Relaxed point defects in SbOF3 (P21/m)

Each is one defect in a periodic cell, named by the atoms that it adds and removes. Nearby atoms may have rearranged, and its site needn't be the most stable one. Unless it was free, the lattice is the bulk crystal's, which may come from another functional.

F in place of one Sb atom (F37O12Sb11, charge +1, atomic moments summing to 2.7 μB), loosely relaxed in r2SCAN+rVV10:
60
Lattice="-5.7918 7.82 0.0346 8.0582 0 5.6571 3.5254 7.82 -5.7264" pbc="T T T"
Sb 2.516 8.71 -4.856
F 1.122 8.757 -3.625
F 1.161 12.626 -3.561
F 3.79 8.748 -3.505
F -1.906 12.655 -3.491
F 5.562 6.932 -2.31
F 2.341 6.65 -2.194
F -0.389 10.55 -2.15
F 2.366 10.803 -2.174
F 5.363 10.762 -2.219
F 2.441 14.519 -2.113
F -0.403 6.962 -1.999
F -3.39 10.626 -2.016
F -2.458 8.926 -1.054
Sb 6.826 10.789 -1.075
Sb 1.046 6.708 -0.868
Sb 6.817 6.781 -0.949
Sb 0.989 10.772 -0.929
Sb 0.969 2.836 -0.828
F 3.686 4.745 -0.658
O 0.924 8.745 -0.747
F 3.664 8.804 -0.698
F 9.391 8.756 -0.65
O 0.567 12.676 -0.602
O 6.324 12.687 -0.578
O 0.515 0.923 -0.539
F -2.013 5.112 -0.461
O 6.493 8.748 -0.527
F 3.572 12.597 -0.541
O 0.663 4.817 -0.448
O 5.185 6.843 0.391
F 7.997 10.73 0.389
O -0.624 2.867 0.531
F 2.308 6.889 0.498
O -0.652 10.724 0.507
O 5.263 10.702 0.454
O 5.134 14.598 0.474
F 2.124 2.832 0.634
F 7.932 6.764 0.553
F -3.724 6.86 0.574
F -1.33 7.7 0.597
F 2.098 10.625 0.563
Sb 4.805 4.952 0.835
O -0.269 6.774 0.823
Sb 4.805 8.808 0.776
Sb 4.847 12.634 0.839
Sb -0.914 4.761 0.994
F 5.571 2.215 1.643
F 3.317 4.992 1.943
F 6.181 8.694 2.033
F 3.452 8.795 2.05
F 9.258 4.729 2.063
F 6.186 4.922 2.072
F 0.403 4.777 2.295
F 3.839 1.462 3.392
F 1.882 6.848 3.435
F 7.778 2.945 3.456
F 4.554 6.735 3.535
F 4.647 3.728 3.609
Sb 3.165 6.793 4.781

F in place of one Sb atom (F37O12Sb11, charge -1, atomic moments summing to 0.8 μB), loosely relaxed in r2SCAN+rVV10:
60
Lattice="-5.7918 7.82 0.0346 8.0582 0 5.6571 3.5254 7.82 -5.7264" pbc="T T T"
Sb 2.491 8.798 -4.839
F 1.085 8.773 -3.613
F 1.236 12.723 -3.64
F -1.932 12.768 -3.604
F 3.724 8.675 -3.442
F 5.556 6.904 -2.25
F 5.57 10.635 -2.281
F -0.315 6.763 -2.168
F 2.338 3.692 -2.14
F 2.405 6.643 -2.131
F -0.441 10.724 -2.147
F 2.272 10.801 -2.123
F 2.44 14.618 -2.066
F -3.157 9.277 -1.2
Sb 1.291 2.776 -0.886
Sb 1.036 6.759 -0.879
Sb 6.826 6.811 -0.892
Sb 0.907 10.648 -0.859
Sb 6.778 10.778 -0.871
O 0.86 8.705 -0.809
F 3.614 12.588 -0.69
O 6.468 4.872 -0.562
F 3.736 8.723 -0.603
F 9.321 8.869 -0.61
O 6.302 12.712 -0.628
O 0.65 4.826 -0.474
F 3.732 4.931 -0.528
F -2.101 4.952 -0.547
O 6.474 8.798 -0.536
O 0.463 0.933 -0.434
F -1.526 7.606 0.009
O 5.047 14.64 0.425
O 5.311 6.828 0.533
O -0.573 10.742 0.521
O 5.207 10.739 0.486
O -0.559 2.875 0.6
O -0.49 6.846 0.625
F 8.012 6.849 0.555
F 2.171 6.862 0.615
F 2.117 10.623 0.585
F 7.923 10.835 0.613
F -3.803 6.802 0.694
F 2.142 2.996 0.768
Sb 4.927 8.775 0.841
Sb 4.764 12.703 0.786
Sb -0.882 4.759 0.864
Sb 4.963 4.863 0.881
F 9.079 4.924 1.869
F 3.563 4.933 2.106
F 3.533 8.817 2.076
F 4.093 1.121 2.212
F 6.266 4.832 2.214
F 0.381 4.987 2.22
F 6.215 8.806 2.179
F -0.302 8.908 2.344
F 1.947 6.919 3.423
F 7.937 2.796 3.537
F 4.7 3.117 3.705
F 4.603 6.765 3.664
Sb 3.161 6.864 4.839

F in place of one Sb atom (F37O12Sb11, charge -3, atomic moments summing to 0.8 μB), loosely relaxed in r2SCAN+rVV10:
60
Lattice="-5.7918 7.82 0.0346 8.0582 0 5.6571 3.5254 7.82 -5.7264" pbc="T T T"
Sb 2.629 8.723 -4.813
F 1.163 8.791 -3.663
F 1.387 12.588 -3.676
F -1.915 12.783 -3.527
F 3.806 8.634 -3.367
F 5.571 6.995 -2.338
F -0.354 10.83 -2.34
F -3.451 11.296 -2.299
F -0.41 6.568 -2.229
F 2.321 6.722 -2.189
F 5.332 10.71 -2.184
F 2.407 14.626 -2.092
F 2.269 10.748 -2.025
F -2.983 9.285 -1.093
Sb 6.853 10.685 -1.102
Sb 0.926 6.83 -0.954
Sb 1.41 2.733 -0.876
Sb 6.777 6.859 -0.918
O 0.626 8.697 -0.933
Sb 0.786 10.598 -0.866
F 3.657 5.022 -0.743
F -1.896 4.802 -0.557
F 9.534 8.813 -0.633
F 3.611 12.619 -0.615
O 0.637 12.754 -0.639
O 0.8 4.756 -0.503
F 3.624 8.765 -0.523
O 6.28 12.646 -0.544
O 0.643 0.839 -0.363
O 6.355 8.784 -0.449
O -0.656 6.642 0.39
F 7.991 10.744 0.391
O -0.679 10.822 0.398
O 5.214 6.84 0.455
F 7.99 6.898 0.517
O 5.14 14.588 0.511
F 1.999 6.929 0.585
F 2.011 10.628 0.584
O 5.212 10.706 0.56
O -0.384 2.79 0.662
Sb 4.874 4.865 0.698
F -3.616 6.683 0.652
F 2.252 3 0.786
Sb 4.804 12.61 0.838
Sb -0.684 4.67 0.882
Sb 4.879 8.781 0.876
F -1.704 8.633 1.271
F -0.358 8.575 1.699
F 3.403 5.182 1.809
F 9.11 4.969 1.909
F 6.158 4.941 2.063
F 3.501 8.767 2.144
F 6.147 8.701 2.244
F 0.514 4.962 2.279
F 4.178 1.624 3.496
F 1.965 6.878 3.507
F 7.976 2.682 3.636
F 4.44 3.993 3.617
F 4.621 6.752 3.668
Sb 3.215 6.737 4.892

O in place of one F atom (F35O13Sb12, charge -1), loosely relaxed in r2SCAN+rVV10:
60
Lattice="-5.7918 7.82 0.0346 8.0582 0 5.6571 3.5254 7.82 -5.7264" pbc="T T T"
Sb 2.559 8.726 -4.939
F 1.103 8.727 -3.781
F 1.058 12.481 -3.65
F -1.845 12.597 -3.616
F 3.768 8.766 -3.522
F 5.374 6.754 -2.385
F 5.328 10.866 -2.39
F 2.252 14.444 -2.261
F -0.475 10.63 -2.089
F 2.198 10.617 -2.097
F -0.466 6.914 -2.017
F 2.182 6.855 -2.015
F -3.398 10.717 -1.936
Sb 6.879 10.509 -1.442
Sb 6.66 6.792 -1.043
Sb 0.946 2.948 -0.806
F 9.492 8.696 -0.789
Sb 0.864 10.71 -0.798
Sb 0.855 6.896 -0.706
O 6.304 8.713 -0.705
F 3.675 12.692 -0.711
O 6.452 12.654 -0.73
O 6.306 4.859 -0.618
F 3.565 8.777 -0.635
O 0.622 0.974 -0.525
F 3.608 4.824 -0.543
F -2.121 5.014 -0.536
O 0.557 4.918 -0.415
O 0.505 8.816 -0.318
F -2.201 8.819 -0.038
F 7.957 10.573 0.098
O 5.263 10.686 0.281
F 7.904 6.818 0.356
O 5.14 6.855 0.38
O 5.24 14.604 0.43
O -0.662 2.904 0.495
F -3.661 6.801 0.645
F 2.15 6.87 0.644
F 2.155 10.814 0.555
F 2.07 2.988 0.693
O 5.232 2.988 0.678
Sb 4.85 8.834 0.737
Sb 4.959 12.582 0.656
O -0.593 6.863 0.796
Sb -0.999 4.873 0.949
Sb 4.84 4.943 0.87
Sb -0.91 8.874 1.322
F 9.385 4.83 1.9
F 3.504 8.885 2.028
F 3.422 5.115 2.066
F 6.22 5.132 2.105
F 6.16 8.764 2.062
F 0.243 4.752 2.321
F 0.663 8.837 2.32
O 3.736 1.302 2.78
F 7.798 3.039 3.437
F 4.774 3.548 3.397
F 2.011 6.904 3.43
F 4.706 6.993 3.629
Sb 3.272 6.783 4.797

O in place of one F atom (F35O13Sb12, charge -2, atomic moments summing to 0.9 μB), loosely relaxed in r2SCAN+rVV10:
60
Lattice="-5.7918 7.82 0.0346 8.0582 0 5.6571 3.5254 7.82 -5.7264" pbc="T T T"
Sb 2.547 8.732 -4.937
F 1.091 8.736 -3.77
F 1.052 12.493 -3.642
F -1.85 12.619 -3.596
F 3.759 8.762 -3.514
F 5.374 6.766 -2.384
F 5.293 10.903 -2.347
F 2.259 14.463 -2.262
F -0.443 6.887 -2.055
F 2.221 10.64 -2.112
F -0.459 10.65 -2.119
F 2.213 6.847 -2.037
F -3.373 10.7 -1.947
Sb 6.894 10.512 -1.463
Sb 6.664 6.8 -1.035
Sb 0.973 2.943 -0.804
F 9.477 8.69 -0.792
Sb 0.877 10.709 -0.812
Sb 0.874 6.89 -0.728
O 6.291 8.717 -0.675
F 3.666 12.705 -0.696
O 6.451 12.658 -0.703
F 3.597 4.82 -0.55
O 6.315 4.865 -0.625
F 3.547 8.784 -0.622
O 0.629 0.966 -0.515
F -2.138 4.998 -0.549
O 0.578 4.902 -0.434
O 0.528 8.812 -0.362
F -2.219 8.834 -0.119
F 7.966 10.585 0.104
O 5.227 10.69 0.346
O 5.125 6.849 0.393
F 7.918 6.826 0.369
O 5.231 14.607 0.447
O -0.659 2.897 0.496
F 2.17 6.861 0.634
F 2.171 10.82 0.551
F 2.087 2.975 0.715
O 5.23 2.983 0.655
F -3.647 6.808 0.663
Sb 4.95 12.583 0.675
O -0.591 6.85 0.759
Sb 4.835 8.83 0.755
Sb -1.004 4.872 0.941
Sb 4.835 4.932 0.873
Sb -0.95 8.862 1.305
F 9.374 4.848 1.922
F 3.408 5.109 2.07
F 6.24 5.133 2.091
F 6.145 8.752 2.088
F 3.487 8.858 2.051
F 0.253 4.746 2.314
F 0.646 8.847 2.308
O 3.699 1.317 2.783
F 7.812 3.01 3.439
F 4.8 3.553 3.368
F 2.008 6.902 3.447
F 4.707 6.968 3.632
Sb 3.276 6.783 4.815

O in place of one Sb atom (F36O13Sb11, charge +1), loosely relaxed in r2SCAN+rVV10:
60
Lattice="-5.7918 7.82 0.0346 8.0582 0 5.6571 3.5254 7.82 -5.7264" pbc="T T T"
Sb 2.531 8.721 -4.891
F 1.172 8.71 -3.612
F 3.829 8.833 -3.567
F 1.107 12.722 -3.601
F -1.871 12.673 -3.494
F 2.498 6.705 -2.281
F 5.523 10.665 -2.263
F -0.291 10.765 -2.296
F -0.399 6.771 -2.183
F 5.504 6.863 -2.22
F 2.411 10.841 -2.194
F -3.481 10.687 -2.027
F 2.414 14.462 -2.023
Sb 1.098 6.911 -1.095
Sb 1.008 10.639 -0.974
Sb 0.854 2.956 -0.912
Sb 6.789 6.775 -0.872
Sb 6.8 10.711 -0.91
O 0.784 8.74 -0.772
O 0.491 0.989 -0.599
F 3.576 4.857 -0.627
F 3.702 8.746 -0.616
F 9.349 8.727 -0.636
O 0.561 12.639 -0.561
F 3.67 12.616 -0.579
O 6.419 12.686 -0.577
O 0.465 4.983 -0.504
F -2.154 5.186 -0.499
O 6.461 8.752 -0.509
F -1.683 10.023 -0.238
O -0.729 2.902 0.465
F 2.004 6.785 0.534
O 5.228 6.807 0.512
O -0.628 10.648 0.483
O 5.268 10.712 0.494
F 8.032 10.793 0.51
O 5.194 14.617 0.461
F 1.916 3.001 0.622
F 7.954 6.746 0.596
F -3.69 7 0.577
F 2.075 10.717 0.558
Sb 4.817 4.881 0.78
O -1.019 7.25 0.76
Sb 4.881 8.771 0.847
Sb 4.884 12.654 0.84
Sb -1.025 4.752 0.917
O -0.927 8.32 1.348
F 3.442 4.913 2.035
F 3.436 8.784 2.025
F 6.106 4.677 2.102
F 9.289 4.816 2.059
F 0.289 5.095 2.17
F 6.112 8.771 2.24
F 3.59 0.713 2.272
F 0.248 8.314 2.361
F 7.657 3.003 3.386
F 1.933 6.797 3.428
F 4.673 2.931 3.592
F 4.626 6.897 3.582
Sb 3.204 6.827 4.783

O in place of one Sb atom (F36O13Sb11, charge -1), loosely relaxed in r2SCAN+rVV10:
60
Lattice="-5.7918 7.82 0.0346 8.0582 0 5.6571 3.5254 7.82 -5.7264" pbc="T T T"
Sb 2.507 8.681 -4.846
F 1.109 8.686 -3.612
F 3.769 8.746 -3.474
F -1.947 12.679 -3.539
F 1.289 12.738 -3.415
F -0.323 10.755 -2.389
F 2.481 6.715 -2.289
F 5.525 6.904 -2.269
F 5.527 10.73 -2.294
F -0.307 6.485 -2.13
F 2.275 10.71 -2.124
F 2.438 14.696 -2.068
F -3.456 10.89 -2.007
F -3.216 8.277 -1.257
Sb 1.142 6.862 -1.027
Sb 6.799 6.808 -0.91
O 0.591 8.644 -0.862
Sb 0.814 10.584 -0.914
Sb 6.804 10.807 -0.93
Sb 0.982 2.897 -0.787
F 3.614 5.084 -0.7
F 3.614 12.631 -0.667
F 3.709 8.71 -0.646
O 6.485 8.815 -0.574
F 9.339 8.926 -0.589
O 0.635 12.697 -0.648
O 6.366 12.739 -0.611
O 0.424 1.025 -0.486
O 0.683 4.945 -0.264
F -1.888 5.333 -0.225
O -0.69 10.755 0.317
O 5.241 10.739 0.434
O 5.157 14.647 0.397
O 5.278 6.834 0.479
F 8.015 6.829 0.526
F 2.075 10.591 0.488
F 8.008 10.897 0.519
F 2.195 2.817 0.622
F 2.026 6.945 0.621
O -0.563 2.908 0.691
Sb 4.876 4.8 0.69
Sb 4.861 12.721 0.733
F -3.795 6.813 0.817
Sb 4.93 8.789 0.784
O -1.17 7.459 0.95
Sb -0.803 4.73 1.154
O -1.054 8.575 1.382
F 3.415 4.836 1.851
F 9.251 4.823 1.932
F 6.185 4.817 2.026
F 3.531 8.847 2.017
F 6.2 8.79 2.146
F 0.249 8.682 2.302
F 3.505 1.05 2.413
F 0.471 5.24 2.389
F 2.209 7 3.427
F 4.714 3.094 3.622
F 7.701 3.118 3.598
F 4.662 5.955 3.668
Sb 3.512 6.941 4.764

O in place of one Sb atom (F36O13Sb11, charge -3), loosely relaxed in r2SCAN+rVV10:
60
Lattice="-5.7918 7.82 0.0346 8.0582 0 5.6571 3.5254 7.82 -5.7264" pbc="T T T"
Sb 2.516 8.716 -4.876
F 1.074 8.751 -3.698
F -1.87 12.724 -3.524
F 1.18 12.718 -3.52
F 3.72 8.791 -3.448
F 5.487 7.004 -2.266
F -0.397 10.813 -2.332
F -0.354 6.54 -2.181
F 2.336 6.733 -2.183
F 5.317 10.886 -2.196
F 2.217 10.802 -2.09
F 2.355 14.6 -2.063
F -3.46 10.847 -1.965
Sb 6.881 10.671 -1.189
F -3.138 8.276 -1.051
O 0.653 8.744 -0.952
Sb 6.733 6.843 -0.882
Sb 0.972 6.91 -0.922
Sb 0.774 10.644 -0.874
Sb 0.954 2.939 -0.752
O 6.36 4.918 -0.685
F 3.619 5.022 -0.711
F 9.389 8.835 -0.68
F 3.689 12.687 -0.661
F 3.692 8.8 -0.577
O 6.464 12.738 -0.635
O 0.465 1.041 -0.465
F -2.042 5.018 -0.413
O 6.436 8.765 -0.414
O 0.657 4.916 -0.333
O 5.299 10.743 0.449
F 7.977 10.728 0.356
O -0.686 10.777 0.416
O 5.23 14.663 0.45
O 5.186 6.842 0.507
F 7.976 6.797 0.534
F 2.052 10.677 0.522
O -0.598 6.876 0.568
F 2.129 6.937 0.556
F 2.168 2.829 0.663
O -0.611 2.944 0.656
Sb 4.833 4.827 0.733
Sb 4.984 12.692 0.702
F -3.711 6.736 0.826
Sb 4.909 8.838 0.858
Sb -0.895 4.852 1.047
O -0.926 8.01 1.234
F 3.324 4.847 1.832
F 9.362 4.808 1.902
F 6.224 4.903 1.988
F 0.23 8.346 2.053
F 3.497 8.868 2.089
F 6.121 8.76 2.275
F 0.389 4.982 2.383
F 3.799 1.533 3.206
F 4.624 6.225 3.431
F 7.732 3.054 3.549
F 2.167 7.03 3.516
F 4.759 3.679 3.619
Sb 3.545 6.928 4.792

O in place of one Sb atom (F36O13Sb11, charge -5), loosely relaxed in r2SCAN+rVV10:
60
Lattice="-5.7918 7.82 0.0346 8.0582 0 5.6571 3.5254 7.82 -5.7264" pbc="T T T"
Sb 2.595 8.622 -4.924
F -0.485 14.669 -4.849
F 1.144 8.782 -3.743
F 3.787 8.698 -3.469
F -1.847 12.627 -3.534
F 0.904 12.825 -3.129
F 5.46 7.061 -2.264
F -0.349 6.712 -2.21
F -0.511 10.673 -2.189
F 5.384 10.907 -2.204
F 2.317 6.61 -2.109
F 2.138 10.795 -2.131
F 2.381 14.672 -2.083
F -3.473 10.772 -1.894
Sb 6.923 10.69 -1.137
F -2.618 5.839 -0.942
Sb 6.742 6.804 -0.931
F -2.792 8.334 -0.891
O 0.897 8.693 -0.887
Sb 0.944 6.801 -0.846
Sb 0.784 10.572 -0.833
Sb 0.899 2.955 -0.709
F 9.449 8.749 -0.73
F 3.749 12.598 -0.725
F 3.618 4.917 -0.608
O 6.356 4.881 -0.641
F 3.742 8.78 -0.637
O 6.563 12.679 -0.607
O 0.611 0.943 -0.526
O 0.569 4.88 -0.48
O 6.489 8.731 -0.433
O 5.183 6.823 0.432
O 5.357 10.707 0.406
F 8.019 10.681 0.444
F 7.93 6.716 0.526
O -0.601 10.759 0.538
F 2.112 10.752 0.493
O -0.617 2.764 0.605
F 2.192 6.821 0.591
O 10.718 6.753 0.608
O -0.56 6.927 0.622
F 2.149 2.858 0.697
Sb 5.023 12.679 0.666
Sb 4.887 4.815 0.787
Sb 4.93 8.812 0.822
Sb -1.442 4.738 1.067
O -0.77 8.138 1.146
F 9.407 4.598 1.856
F 3.472 4.748 2.013
F 3.477 9.115 1.961
F 6.218 4.997 2.092
F 0.358 8.398 2.097
F 0.063 4.833 2.242
F 6.151 8.803 2.232
F 4.416 6.97 2.792
F 3.831 1.619 3.185
F 7.723 2.912 3.525
F 4.962 3.611 3.831
F 2.214 6.821 3.786
Sb 3.912 6.984 4.643

O in place of one Sb atom (F36O13Sb11, charge +2, atomic moments summing to 0.8 μB), loosely relaxed in r2SCAN+rVV10:
60
Lattice="-5.7918 7.82 0.0346 8.0582 0 5.6571 3.5254 7.82 -5.7264" pbc="T T T"
Sb 2.522 8.707 -4.894
F 1.179 8.691 -3.595
F 3.823 8.847 -3.578
F 1.077 12.665 -3.583
F -1.861 12.651 -3.482
F 2.568 6.72 -2.276
F -0.255 10.574 -2.273
F 5.514 10.669 -2.279
F 5.509 6.857 -2.226
F 2.444 10.866 -2.179
F -0.408 6.971 -2.103
F -3.46 10.687 -2.036
F 2.422 14.431 -2.017
Sb 1.14 6.716 -1.124
Sb 1.036 10.812 -0.966
Sb 0.863 2.897 -0.934
Sb 6.795 6.834 -0.88
Sb 6.791 10.725 -0.928
O 0.871 8.727 -0.83
O 0.479 0.965 -0.611
F 3.562 4.882 -0.595
O 6.345 4.863 -0.602
F 3.679 8.742 -0.599
F 9.332 8.722 -0.63
O 6.396 12.684 -0.581
O 0.475 4.951 -0.536
F -2.138 5.191 -0.516
O 6.447 8.774 -0.518
F 3.611 12.588 -0.509
F -1.656 10.038 -0.223
O -0.726 2.895 0.441
O 5.221 6.823 0.505
F 1.936 6.932 0.543
O -0.596 10.674 0.473
O 5.257 10.718 0.492
F 8.022 10.8 0.495
O 5.189 14.608 0.46
F 1.914 3.001 0.603
F 7.928 6.754 0.61
F -3.691 6.988 0.557
F 2.05 10.58 0.577
Sb 4.806 4.916 0.814
O -1.039 7.227 0.757
Sb -1.063 4.727 0.923
Sb 4.879 8.788 0.855
Sb 4.887 12.655 0.857
O -0.941 8.297 1.342
F 3.441 8.79 2.043
F 6.129 4.696 2.098
F 3.42 4.925 2.052
F 9.307 4.874 2.109
F 0.283 5.109 2.125
F 6.129 8.767 2.23
F 3.592 0.697 2.273
F 0.245 8.295 2.345
F 7.67 3.01 3.366
F 1.923 6.793 3.418
F 4.669 2.949 3.579
F 4.622 6.879 3.564
Sb 3.199 6.811 4.766

O in place of one Sb atom (F36O13Sb11, charge -2, atomic moments summing to 0.9 μB), loosely relaxed in r2SCAN+rVV10:
60
Lattice="-5.7918 7.82 0.0346 8.0582 0 5.6571 3.5254 7.82 -5.7264" pbc="T T T"
Sb 2.481 8.668 -4.894
F 1.085 8.67 -3.66
F 3.726 8.813 -3.507
F -1.881 12.677 -3.546
F 1.174 12.691 -3.548
F -0.366 10.699 -2.362
F 2.514 6.73 -2.256
F 5.468 6.957 -2.284
F 5.336 10.928 -2.2
F -0.261 6.53 -2.149
F 2.234 10.751 -2.121
F 2.318 14.639 -2.09
F -3.446 10.887 -1.975
Sb 6.887 10.689 -1.167
F -3.211 8.322 -1.091
Sb 1.165 6.863 -1.001
Sb 6.704 6.817 -0.89
O 0.69 8.662 -0.863
Sb 0.795 10.603 -0.897
Sb 0.958 2.894 -0.792
F 3.559 5.009 -0.658
F 9.32 8.831 -0.659
O 0.544 12.693 -0.683
F 3.676 12.676 -0.685
F 3.651 8.718 -0.574
O 6.466 12.732 -0.628
O 0.388 1.029 -0.525
O 6.404 8.746 -0.457
F -1.96 5.295 -0.388
O 0.655 4.944 -0.305
O -0.687 10.722 0.372
O 5.262 10.721 0.421
F 7.927 10.708 0.426
O 5.212 14.637 0.422
O 5.181 6.799 0.506
F 7.961 6.761 0.511
F 2.066 10.67 0.498
O -0.643 2.925 0.608
F 2.089 6.879 0.626
F 2.118 2.805 0.662
Sb 4.842 4.776 0.729
O -0.803 7.205 0.721
Sb 4.963 12.667 0.686
F -3.749 6.793 0.819
Sb 4.9 8.814 0.841
Sb -0.896 4.767 1.037
O -0.904 8.182 1.481
F 3.38 4.728 1.887
F 9.351 4.839 1.899
F 6.235 4.837 1.978
F 0.416 8.528 2.082
F 3.489 8.873 2.075
F 6.116 8.734 2.25
F 0.349 5.181 2.341
F 3.802 1.611 3.179
F 4.637 6.219 3.438
F 7.737 3.121 3.53
F 2.159 6.99 3.478
F 4.869 3.674 3.787
Sb 3.521 6.918 4.772

O in place of one Sb atom (F36O13Sb11, charge -4, atomic moments summing to 0.9 μB), loosely relaxed in r2SCAN+rVV10:
60
Lattice="-5.7918 7.82 0.0346 8.0582 0 5.6571 3.5254 7.82 -5.7264" pbc="T T T"
Sb 2.548 8.657 -4.93
F -0.529 14.746 -4.726
F 1.09 8.792 -3.758
F 3.705 8.865 -3.464
F -1.881 12.632 -3.492
F 0.906 12.746 -3.473
F -0.468 10.693 -2.26
F 2.319 6.645 -2.187
F -0.385 6.73 -2.216
F 5.451 7.057 -2.249
F 2.16 10.88 -2.151
F 5.405 10.929 -2.194
F 2.317 14.572 -2.12
F -3.471 10.733 -1.925
Sb 6.934 10.695 -1.135
Sb 6.727 6.827 -0.905
Sb 0.965 6.858 -0.918
F -2.838 8.19 -0.857
O 0.895 8.731 -0.895
Sb 0.794 10.618 -0.872
Sb 0.872 2.927 -0.779
F 3.615 4.953 -0.67
F 9.417 8.744 -0.749
F 3.762 12.628 -0.708
O 0.542 12.723 -0.677
F 3.733 8.809 -0.631
O 6.555 12.73 -0.558
O 0.57 0.984 -0.474
O 0.516 4.907 -0.507
F -2.508 5.649 -0.473
O 6.479 8.753 -0.419
O 5.351 10.735 0.428
F 8.043 10.703 0.408
O -0.727 2.878 0.515
F 7.953 6.731 0.514
F 2.176 6.806 0.536
O 5.182 6.831 0.473
O -0.625 10.758 0.462
F 2.109 10.753 0.477
O 10.759 6.783 0.612
O -0.527 6.943 0.608
F 2.06 2.936 0.675
Sb 4.861 4.809 0.746
Sb 4.987 12.702 0.718
Sb 4.92 8.833 0.826
Sb -1.148 4.83 1.031
O -0.765 8.1 1.233
F 9.356 4.631 1.89
F 3.407 4.718 1.914
F 6.26 4.913 1.992
F 3.475 8.885 2.016
F 0.376 8.335 2.144
F 0.248 4.879 2.311
F 6.101 8.775 2.266
F 4.604 6.565 3.041
F 3.89 1.616 3.222
F 7.724 2.93 3.44
F 4.875 3.737 3.773
F 2.277 6.902 3.768
Sb 3.889 6.821 4.777

Sb in place of one F atom (F35O12Sb13, charge +2), loosely relaxed in r2SCAN+rVV10:
60
Lattice="-5.7918 7.82 0.0346 8.0582 0 5.6571 3.5254 7.82 -5.7264" pbc="T T T"
F 0.015 10.92 -4.934
Sb 2.061 8.8 -4.584
F 0.504 8.789 -3.486
Sb 5.024 8.824 -3.497
F -1.989 12.774 -3.505
F 1.259 12.898 -3.52
F 2.3 10.57 -2.353
F 2.282 6.972 -2.348
F 5.656 7.046 -2.259
F -0.394 10.897 -2.26
F -0.404 6.672 -2.169
F 5.653 10.589 -2.227
F 2.472 14.696 -2.019
F -3.522 10.664 -1.823
Sb 1.005 6.766 -0.974
Sb 0.977 10.772 -1.026
Sb 0.654 2.866 -0.948
Sb 6.926 6.845 -0.772
F 3.876 8.818 -0.837
F 3.714 4.838 -0.704
O 0.657 8.779 -0.653
Sb 6.919 10.812 -0.737
F 3.621 12.541 -0.676
O 0.661 12.736 -0.593
O 6.388 12.727 -0.561
O 0.67 4.837 -0.487
O 6.527 8.814 -0.473
F 9.107 8.837 -0.533
F -2.183 5.18 -0.437
F -2.131 8.73 -0.385
F 2.355 6.861 0.316
O -0.786 3.024 0.441
O 5.261 6.846 0.422
F 2.231 10.681 0.352
O 4.987 14.584 0.373
O -0.486 10.747 0.462
O 5.287 10.734 0.497
O -0.366 6.859 0.603
F 8.067 6.71 0.698
F 1.824 2.519 0.771
Sb 4.865 4.874 0.766
F -3.999 7.255 0.818
Sb -0.712 8.8 0.817
Sb 4.852 8.79 0.797
Sb 4.777 12.673 0.806
Sb -0.913 4.934 0.92
F 3.428 4.772 1.943
F 3.332 8.801 1.859
F 9.211 4.712 2.035
F 3.59 1.005 2.13
F 6.103 4.946 2.14
F 0.375 4.74 2.253
F 5.968 8.747 2.273
F 0.376 8.876 2.304
F 7.589 3.062 3.255
F 1.847 6.712 3.251
F 4.707 3.039 3.685
F 4.52 6.898 3.801
Sb 2.926 6.91 4.742
O 8.378 0.978 4.965

Sb in place of one F atom (F35O12Sb13, charge +4), loosely relaxed in r2SCAN+rVV10:
60
Lattice="-5.7918 7.82 0.0346 8.0582 0 5.6571 3.5254 7.82 -5.7264" pbc="T T T"
F 1.689 8.77 -3.858
F 1.07 12.636 -3.71
F -1.918 13.036 -3.485
Sb 3.931 8.824 -2.415
F -0.077 6.822 -2.327
F -0.136 10.831 -2.322
F 2.093 14.498 -2.176
F -3.297 10.852 -2.09
F 5.267 7.152 -1.998
F 5.293 10.478 -1.998
F 2.479 7.291 -1.92
F 2.425 10.328 -1.94
F 9.04 8.733 -1.212
Sb 1.036 3.006 -0.97
Sb 0.905 6.872 -0.766
Sb 0.857 10.741 -0.772
Sb 6.825 10.761 -0.761
F -2.202 4.834 -0.668
Sb 6.773 6.798 -0.741
O -5.207 8.792 -0.719
F -2.309 8.769 -0.577
F 3.684 12.566 -0.584
O 6.395 12.674 -0.561
O 0.588 4.904 -0.511
O 6.315 4.905 -0.499
F 3.619 5.075 -0.537
O 0.441 8.805 -0.522
O 6.477 8.793 -0.383
F 3.84 8.853 -0.404
Sb 10.376 8.795 0.04
O 5.182 14.736 0.311
O -0.615 2.838 0.353
O 5.048 2.941 0.459
O -0.684 6.813 0.519
F 8.177 6.899 0.5
F 8.222 10.594 0.484
F 2.095 2.881 0.57
F -3.693 6.858 0.556
F 2.134 6.941 0.625
F 2.106 10.746 0.602
O 5.317 6.877 0.694
O 5.396 10.766 0.706
Sb -1.05 4.843 0.808
Sb 4.746 4.88 0.947
Sb -1.122 8.782 0.865
Sb 4.848 12.764 0.864
Sb 5.148 8.815 1.192
F 3.281 0.944 2.094
F 3.311 4.906 2.125
F 9.278 4.941 2.086
F 0.193 4.652 2.181
F 6.068 4.779 2.239
F 0.204 8.808 2.159
F 3.587 8.855 2.17
F 6.465 8.81 2.474
F 7.807 2.956 3.347
F 1.95 6.803 3.396
F 4.403 2.977 3.487
F 4.703 6.806 3.483
Sb 3.288 6.788 4.687
